Computed properties of Ba2Ag5LaSe5S (Cm)

Ba2Ag5LaSe5S was built from Ba2Ag5BiS6 (C2/m; itself a constructed crystal) by replacing 83.3% of the S by Se in an ordered pattern, then replacing Bi by La.

Structure relaxed by r2SCAN in a DFT program. Also run on that structure: the hybrid HSE06. Relaxed separately: PBEsol.

Computing times, on virtual CPUs of a shared AMD EPYC server
Method | k-points | One run
r2SCAN | 6×6×2 | 84 s on 2 CPUs
PBEsol | 6×6×2 | 1.9 min on 1 CPU
r2SCAN+rVV10 | 6×6×2 | 50 s on 2 CPUs
HSE06 | 5×5×2 | 3.4 min on 6 CPUs
DD-RSH-CAM+SOC | 3×3×1 | 4.3 min on 6 CPUs
One run is the wall time to compute the 14-atom cell from scratch, at fixed geometry with those k-points, plus any analysis of its bands, orbitals and charges, which differs between methods. One run of DD-RSH-CAM+SOC leaves out the run for its permittivity. Semilocal runs correct the energies, forces and stresses of HSE06 for a coarse k-mesh, and a single run's time leaves them out.

The formation energy's elemental references include the S8 molecule. The HSE06 k-mesh is coarse, which can put its gap about 0.05 eV off.

Monoclinic, Cm (No. 8), with a = 14.415 Å, b = 4.398 Å, c = 11.584 Å, β = 93.9°
Se 2a (0.8665, 0, 0.5494), 2a (0.8387, 0, 0.9002), 2a (0.1610, 0, 0.1003), 2a (0.5846, 0, 0.7440), 2a (0.4161, 0, 0.2557)
S 2a (0.1301, 0, 0.4480)
Ag 2a (0.9995, 0, 0.0014), 2a (0.9768, 0, 0.7483), 2a (0.0245, 0, 0.2549), 2a (0.6366, 0, 0.9676), 2a (0.3630, 0, 0.0326)
Ba 2a (0.7478, 0, 0.2944), 2a (0.2500, 0, 0.7051)
La 2a (0.5047, 0, 0.4981)

Property | r2SCAN | HSE06 | PBEsol
Band gap (eV) | 1.53 | 1.99 | 1.06
Formation energy (eV/atom) | −1.231 | n/a | −1.043
Volume per atom (Å³) | 26.17 | n/a | 24.81
Mean static permittivity | 14.5 | n/a | n/a
Bulk modulus (GPa) | n/a | n/a | 53

In r2SCAN the gap is indirect; the valence edge is mainly Se p and Ag d.

At 0 K, r2SCAN finds no imaginary vibration at the zone centre.